Relaxed point defects in As3P11B14 (C2)

Each is one defect in a periodic cell, named by the atoms that it adds and removes. Nearby atoms may have rearranged, and its site needn't be the most stable one. Unless it was free, the lattice is the bulk crystal's, which may come from another functional.

One interstitial H atom (As9B42HP33, charge +1), loosely relaxed in r2SCAN+rVV10:
85
Lattice="-5.0833 0 8.8952 -8.2596 6.8728 0.0011 -8.2596 -6.8728 0.0011" pbc="T T T"
As -8.244 2.285 0.001
B -6.596 -1.094 0.32
B -14.856 1.187 0.258
B -6.605 3.472 0.33
P -5.039 -2.257 0.596
P -13.331 -0.002 0.644
P -5.071 2.281 0.631
B -11.722 -3.493 0.908
B -3.436 -1.18 0.892
B -11.722 1.089 0.912
P -10.15 -4.597 1.27
P -10.147 -0.008 1.287
P -10.144 4.574 1.276
B -8.599 -3.462 1.636
B -8.575 1.105 1.64
B -8.565 5.681 1.641
P -6.929 -4.398 1.663
P -6.972 0.004 1.914
P -6.974 4.575 1.922
B -5.405 -3.33 2.193
B -13.712 -1.1 2.246
B -5.439 1.194 2.23
As -12.066 -2.301 2.533
As -3.806 -0.01 2.528
As -12.078 2.275 2.53
H -14.982 1.502 2.753
B -10.42 -5.712 2.869
B -10.424 -1.131 2.877
B -10.428 3.448 2.875
P -8.863 -2.299 3.185
P -17.161 -0.054 3.198
P -8.871 2.274 3.181
B -7.275 -1.155 3.497
B -7.278 3.415 3.506
P -5.715 -2.292 3.821
B -15.591 0.946 3.759
P -5.709 2.282 3.828
P -13.947 -0.075 3.896
B -12.384 -3.482 4.172
B -4.124 -1.191 4.173
B -12.394 1.101 4.187
P -10.784 -4.594 4.433
P -10.786 -0.01 4.448
P -10.798 4.557 4.455
B -9.19 -3.483 4.723
B -9.188 1.103 4.728
B -17.461 -1.217 4.752
P -15.87 -2.318 5.073
P -7.604 -0.005 5.057
P -15.874 2.286 5.117
B -14.294 -1.207 5.444
B -6.037 1.129 5.392
B -14.291 3.416 5.391
P -12.698 -2.319 5.716
P -4.45 -0.016 5.706
P -12.711 2.274 5.718
B -11.145 -5.719 6.001
B -11.15 -1.13 6.027
B -11.156 3.445 6.035
As -9.498 -2.292 6.352
As -17.772 -0.017 6.373
As -9.509 2.279 6.364
B -16.131 -3.399 6.68
B -7.861 -1.095 6.664
B -16.135 1.178 6.708
P -14.595 -4.585 6.97
P -14.594 -0.011 6.993
P -14.596 4.581 6.973
B -12.993 -3.49 7.257
B -12.998 1.1 7.268
B -12.994 5.683 7.263
P -11.412 -4.581 7.56
P -11.424 -0.001 7.608
P -11.429 4.57 7.619
B -9.843 -3.483 7.979
B -18.119 -1.203 8.007
B -9.849 1.092 7.994
P -8.233 0.003 8.246
P -16.506 -2.301 8.264
P -16.503 2.285 8.273
B -14.975 -1.108 8.591
B -6.702 1.189 8.568
B -14.963 3.475 8.577
As -13.317 -2.282 8.87
As -21.591 -0.003 8.893

One interstitial H atom (As24B112HP88, charge -1), relaxed in r2SCAN+rVV10:
225
Lattice="5.0833 -9.1638 -8.8952 5.0833 9.1638 -8.8952 11.4359 0 8.893" pbc="T T T"
B 9.823 -1.182 -16.176
P 9.582 -0.033 -14.6
H 11.114 -1.153 -14.285
B 11.135 1.163 -14.291
P 12.669 -0.025 -13.963
P 7.628 2.282 -13.347
B 9.198 -1.184 -13.054
B 9.221 3.402 -13.066
P 10.815 -2.261 -12.762
P 10.808 2.298 -12.728
B 12.391 -1.156 -12.369
B 7.259 -3.417 -11.764
B 15.523 -1.123 -11.764
B 7.259 1.172 -11.764
B 7.259 5.754 -11.761
As 8.911 -4.579 -11.429
As 8.9 -0.002 -11.427
As 8.903 4.58 -11.428
B 10.546 -3.374 -11.135
B 10.543 1.198 -11.127
P 12.078 0.006 -10.808
B 13.675 1.112 -10.529
P 6.987 -6.875 -10.17
P 6.986 -2.293 -10.174
P 15.246 -0.001 -10.174
P 6.986 2.292 -10.174
P 6.986 6.87 -10.167
B 8.559 -5.771 -9.801
B 8.559 -1.191 -9.797
B 16.819 1.099 -9.798
B 8.56 3.391 -9.795
P 10.172 -2.291 -9.538
P 18.43 0.001 -9.532
P 10.17 2.289 -9.534
B 11.704 -1.1 -9.217
B 11.706 3.482 -9.22
As 5.082 -4.58 -8.895
As 13.342 -2.291 -8.894
As 5.083 0.001 -8.893
As 13.344 2.293 -8.895
As 5.089 4.588 -8.89
B 6.723 -7.974 -8.571
B 6.721 -3.39 -8.573
B 14.98 -1.1 -8.573
B 6.722 1.191 -8.573
B 14.982 3.483 -8.572
B 6.722 5.779 -8.564
P 8.26 -4.58 -8.26
P 16.517 -2.289 -8.259
P 8.258 -0.001 -8.26
P 16.518 2.292 -8.259
P 8.254 4.585 -8.259
B 9.869 -3.479 -7.998
B 18.125 -1.192 -7.995
B 9.869 1.098 -7.995
B 9.869 5.679 -7.994
P 11.439 -4.584 -7.618
P 11.44 -0.003 -7.617
P 11.439 4.578 -7.619
B 4.751 -5.761 -7.262
B 13.011 -3.474 -7.261
B 4.751 -1.182 -7.26
B 13.012 1.109 -7.261
B 4.751 3.399 -7.261
B 13.011 5.691 -7.261
P 6.353 -6.859 -6.975
P 14.614 -4.576 -6.975
P 6.353 -2.284 -6.976
P 14.614 0.005 -6.975
P 6.353 2.296 -6.976
P 14.612 4.588 -6.976
P 6.349 6.903 -6.943
B 7.886 -5.671 -6.671
B 16.143 -3.382 -6.668
B 7.884 -1.091 -6.667
B 16.146 1.197 -6.667
B 7.885 3.489 -6.668
B 7.906 8.074 -6.683
As 9.518 -6.879 -6.357
As 9.522 -2.292 -6.363
As 17.787 0 -6.362
As 9.521 2.288 -6.364
As 9.526 6.871 -6.364
B 11.163 -5.707 -6.029
B 11.167 -1.123 -6.026
B 19.436 1.163 -6.027
B 11.165 3.459 -6.026
P 12.722 -6.881 -5.713
P 4.462 -4.588 -5.712
P 12.722 -2.299 -5.714
P 4.461 -0.008 -5.712
P 12.721 2.284 -5.714
P 4.464 4.568 -5.712
P 12.722 6.866 -5.714
B 14.311 -5.737 -5.394
B 6.052 -3.445 -5.394
B 14.31 -1.156 -5.394
B 6.051 1.136 -5.394
B 14.312 3.427 -5.394
B 6.051 5.694 -5.393
P 7.62 -4.582 -5.064
P 15.878 -2.29 -5.065
P 7.62 -0.001 -5.064
P 15.879 2.29 -5.064
P 7.617 4.576 -5.063
B 9.193 -8.062 -4.725
B 9.205 -3.472 -4.725
B 17.46 -1.182 -4.727
B 9.204 1.109 -4.725
B 17.466 3.398 -4.722
B 9.199 5.694 -4.723
P 10.801 -4.588 -4.448
P 2.541 -2.295 -4.445
P 19.054 -2.296 -4.445
P 10.802 -0.004 -4.449
P 2.541 2.286 -4.444
P 10.798 4.58 -4.448
P 10.796 9.161 -4.447
B 12.396 -8.057 -4.174
B 12.399 -3.474 -4.174
B 4.139 -1.182 -4.173
B 12.4 1.109 -4.173
B 4.137 3.398 -4.172
B 12.398 5.691 -4.173
P 13.985 -4.581 -3.832
P 5.725 -2.289 -3.832
P 13.984 0 -3.832
P 5.724 2.291 -3.831
P 13.983 4.583 -3.832
B 7.292 -5.734 -3.5
B 15.551 -3.445 -3.502
B 7.293 -1.155 -3.502
B 15.551 1.137 -3.501
B 7.292 3.426 -3.5
B 15.552 5.718 -3.501
P 8.88 -6.885 -3.186
P 17.142 -4.59 -3.182
P 8.884 -2.299 -3.182
P 17.142 -0.008 -3.184
P 8.881 2.283 -3.182
P 17.142 4.575 -3.182
P 8.886 6.865 -3.173
B 10.434 -5.708 -2.871
B 10.438 -1.122 -2.871
B 2.176 1.167 -2.868
B 10.436 3.459 -2.87
As 12.081 -6.876 -2.533
As 12.082 -2.294 -2.534
As 3.822 -0.003 -2.533
As 12.081 2.289 -2.535
As 12.083 6.873 -2.533
B 13.717 -5.672 -2.23
B 5.459 -3.382 -2.23
B 13.717 -1.09 -2.23
B 5.459 1.2 -2.229
B 13.718 3.49 -2.23
B 13.72 8.073 -2.231
P 15.249 -6.865 -1.919
P 6.992 -4.575 -1.92
P 15.248 -2.284 -1.92
P 6.991 0.007 -1.92
P 15.25 2.298 -1.919
P 6.987 4.593 -1.922
P 15.251 6.879 -1.92
B 16.85 -5.764 -1.637
B 8.592 -3.472 -1.636
B 16.85 -1.181 -1.637
B 8.593 1.109 -1.636
B 16.849 3.403 -1.633
B 8.593 5.688 -1.633
P 10.163 -4.584 -1.28
P 10.164 -0.001 -1.279
P 10.163 4.58 -1.278
B 11.735 -3.483 -0.903
B 3.477 -1.191 -0.905
B 11.735 1.1 -0.903
B 11.735 5.681 -0.903
P 13.345 -4.582 -0.635
P 5.087 -2.292 -0.636
P 13.345 0 -0.636
P 5.088 2.293 -0.635
P 13.347 4.582 -0.637
B 14.88 -7.969 -0.327
B 14.88 -3.389 -0.326
B 6.622 -1.099 -0.324
B 14.88 1.191 -0.325
B 6.623 3.485 -0.328
B 14.881 5.77 -0.326
As 8.261 -2.29 0
As 8.26 2.294 -0.001
B 9.898 -1.1 0.322
B 9.899 3.482 0.322
P 11.433 -2.291 0.636
P 3.183 0.001 0.632
P 11.435 2.293 0.637
B 13.048 -5.775 0.901
B 13.042 -1.191 0.902
B 4.787 1.103 0.9
B 13.045 3.391 0.901
P 14.618 -6.878 1.281
P 14.615 -2.293 1.278
P 6.358 -0.002 1.279
P 14.617 2.289 1.278
P 14.613 6.871 1.27
B 7.929 1.11 1.633
P 9.529 0.006 1.919
B 11.06 -3.383 2.228
B 11.058 1.201 2.227
As 12.698 -4.584 2.534
As 12.695 0 2.534
As 12.701 4.583 2.534
B 14.342 -3.413 2.869
B 6.084 -1.123 2.871
B 14.341 1.168 2.868
B 14.346 5.752 2.867
B 9.229 -1.155 3.5
P 10.795 -2.291 3.831
P 10.796 2.291 3.832
B 12.379 -1.182 4.17
B 12.38 3.401 4.17
P 8.901 0.001 5.062
B 10.468 1.136 5.393
P 12.059 -0.009 5.713
B 11.77 -1.182 7.256
As 11.433 0.003 8.889

One interstitial H atom (As24B112HP88, atomic moments summing to 0.5 μB), relaxed in r2SCAN+rVV10:
225
Lattice="5.0833 -9.1638 -8.8952 5.0833 9.1638 -8.8952 11.4359 0 8.893" pbc="T T T"
B 9.843 -1.178 -16.14
P 9.514 -0.062 -14.556
B 11.075 0.915 -13.988
P 12.715 -0.062 -13.896
P 7.627 2.286 -13.345
B 9.227 3.39 -13.071
B 9.193 -1.224 -13.035
P 10.807 -2.307 -12.715
P 10.794 2.272 -12.661
B 12.394 -1.201 -12.354
B 7.248 -3.426 -11.761
B 15.521 -1.126 -11.762
B 7.26 1.169 -11.766
B 7.262 5.752 -11.765
As 8.908 -4.583 -11.44
As 8.9 -0.005 -11.415
As 8.905 4.577 -11.432
B 10.546 -3.389 -11.118
B 10.534 1.197 -11.071
P 12.078 0.002 -10.8
B 13.676 1.109 -10.527
P 6.999 -6.869 -10.239
P 6.984 -2.285 -10.18
P 15.247 -0.003 -10.173
P 6.987 2.29 -10.175
P 6.987 6.874 -10.173
B 8.567 -5.768 -9.816
B 8.558 -1.19 -9.791
B 16.819 1.099 -9.798
B 8.558 3.39 -9.794
P 10.182 -2.277 -9.537
P 18.43 0.001 -9.533
P 10.164 2.29 -9.5
B 11.713 -1.095 -9.212
B 11.704 3.483 -9.216
As 5.086 -9.152 -8.886
As 13.346 -2.294 -8.891
As 13.342 2.293 -8.894
As 5.086 4.585 -8.899
B 6.741 -7.961 -8.661
B 6.723 -3.376 -8.583
B 14.984 -1.101 -8.571
B 6.722 1.193 -8.573
B 14.982 3.483 -8.574
B 6.723 5.776 -8.57
P 8.292 -4.539 -8.296
P 16.521 -2.29 -8.261
P 8.256 0.001 -8.254
P 16.518 2.292 -8.262
P 8.256 4.583 -8.259
B 9.891 -3.455 -8.008
B 18.131 -1.19 -7.994
B 9.865 1.099 -7.972
B 9.866 5.682 -7.991
P 11.441 -4.582 -7.62
P 11.442 -0.001 -7.61
P 11.44 4.582 -7.616
P 6.42 -6.587 -7.354
B 4.722 -5.706 -7.31
B 13.014 -3.476 -7.257
B 4.752 -1.18 -7.265
B 13.013 1.111 -7.257
B 4.755 3.4 -7.265
B 13.011 5.693 -7.259
P 14.615 -4.577 -6.976
P 6.353 -2.282 -6.981
P 14.614 0.007 -6.977
P 6.354 2.297 -6.977
P 14.612 4.589 -6.978
P 6.354 6.878 -6.971
B 7.93 -5.608 -6.713
B 16.146 -3.381 -6.67
B 7.882 -1.09 -6.664
B 16.146 1.201 -6.668
B 7.884 3.491 -6.665
B 7.874 8.078 -6.656
As 9.507 -6.877 -6.365
As 9.521 -2.289 -6.364
As 17.784 0.001 -6.364
As 9.517 6.873 -6.36
As 9.519 2.29 -6.35
H 6.242 -7.574 -6.121
B 11.159 -5.708 -6.028
B 11.165 -1.122 -6.021
B 19.438 1.165 -6.021
B 11.166 3.461 -6.024
P 12.718 -6.88 -5.716
P 4.468 -4.59 -5.72
P 12.719 -2.299 -5.714
P 4.463 -0.007 -5.718
P 12.721 2.287 -5.714
P 4.465 4.574 -5.719
P 12.72 6.867 -5.713
B 14.31 -5.736 -5.396
B 6.052 -3.444 -5.4
B 14.308 -1.153 -5.397
B 6.051 1.138 -5.396
B 14.312 3.431 -5.396
B 6.053 5.715 -5.391
P 7.612 -4.585 -5.075
P 15.875 -2.288 -5.07
P 7.616 0 -5.061
P 15.879 2.294 -5.068
P 7.619 4.579 -5.06
B 9.189 -8.059 -4.717
B 9.198 -3.476 -4.727
B 17.461 -1.183 -4.725
B 9.2 1.109 -4.716
B 17.465 3.401 -4.727
B 9.204 5.687 -4.718
P 10.796 -4.588 -4.452
P 2.542 -2.294 -4.451
P 19.043 -2.317 -4.439
P 10.8 -0.002 -4.446
P 10.802 4.577 -4.446
P 10.796 9.159 -4.448
B 12.397 -8.055 -4.174
B 12.394 -3.474 -4.175
B 4.14 -1.182 -4.176
B 12.397 1.114 -4.174
B 4.142 3.399 -4.182
B 12.399 5.693 -4.171
P 13.98 -4.581 -3.837
P 5.723 -2.293 -3.835
P 13.98 0.007 -3.841
P 5.724 2.289 -3.833
P 13.985 4.585 -3.834
B 7.289 -5.749 -3.508
B 15.546 -3.442 -3.51
B 7.289 -1.156 -3.501
B 15.55 1.14 -3.507
B 7.292 3.424 -3.499
B 15.554 5.72 -3.503
P 8.879 -6.883 -3.181
P 17.133 -4.592 -3.193
P 8.878 -2.3 -3.185
P 17.139 -0.003 -3.189
P 8.881 2.282 -3.177
P 17.144 4.576 -3.186
P 8.894 6.839 -3.159
B 10.434 -5.706 -2.872
B 10.433 -1.124 -2.871
B 2.183 1.169 -2.913
B 10.437 3.458 -2.867
As 12.079 -6.876 -2.536
As 12.078 -2.291 -2.538
As 3.821 -0.001 -2.54
As 12.082 2.29 -2.534
As 12.084 6.871 -2.532
B 13.716 -5.673 -2.233
B 5.457 -3.384 -2.231
B 13.712 -1.082 -2.241
B 5.459 1.199 -2.23
B 13.719 3.493 -2.232
B 13.721 8.073 -2.229
P 15.247 -6.867 -1.927
P 6.987 -4.58 -1.926
P 15.24 -2.269 -1.938
P 6.988 0.004 -1.92
P 15.25 2.3 -1.927
P 6.992 4.58 -1.915
P 15.253 6.882 -1.921
B 16.846 -5.762 -1.653
B 8.587 -3.475 -1.638
B 16.848 -1.175 -1.644
B 8.59 1.107 -1.633
B 16.852 3.402 -1.64
B 8.599 5.674 -1.62
P 10.16 -4.584 -1.282
P 10.161 -0.004 -1.28
P 10.168 4.572 -1.27
B 11.732 -3.483 -0.906
B 3.474 -1.187 -0.9
B 11.734 1.097 -0.905
B 11.738 5.679 -0.901
P 13.343 -4.578 -0.643
P 5.083 -2.291 -0.637
P 13.345 0.002 -0.642
P 5.086 2.292 -0.639
P 13.349 4.584 -0.638
B 14.86 -3.36 -0.351
B 14.883 -7.971 -0.329
B 6.618 -1.1 -0.323
B 14.881 1.193 -0.334
B 6.623 3.478 -0.321
B 14.884 5.776 -0.324
As 16.499 -4.534 -0.047
As 8.256 -2.292 -0.002
As 16.519 0.004 -0.007
As 8.261 2.289 0.002
B 9.896 -1.102 0.321
B 9.902 3.476 0.328
P 11.432 -2.291 0.631
P 3.172 0.009 0.639
P 11.436 2.287 0.633
B 13.048 -5.774 0.901
B 13.041 -1.19 0.897
B 4.782 1.102 0.901
B 13.046 3.389 0.896
P 14.624 -6.876 1.273
P 14.614 -2.288 1.27
P 6.354 -0.001 1.278
P 14.62 2.29 1.265
P 14.621 6.875 1.278
B 7.927 1.107 1.636
P 9.528 0.004 1.917
B 11.06 -3.382 2.225
B 11.06 1.197 2.225
As 12.7 -4.582 2.53
As 12.698 -0.002 2.528
As 12.698 4.58 2.524
B 14.345 -3.414 2.865
B 6.08 -1.122 2.87
B 14.346 1.169 2.851
B 14.343 5.748 2.867
B 9.228 -1.155 3.5
P 10.795 -2.292 3.828
P 10.793 2.289 3.825
B 12.378 -1.183 4.168
B 12.378 3.4 4.16
P 13.981 2.288 4.419
P 8.899 -0.001 5.061
B 10.466 1.136 5.388
P 12.057 -0.007 5.706
B 11.77 -1.175 7.263
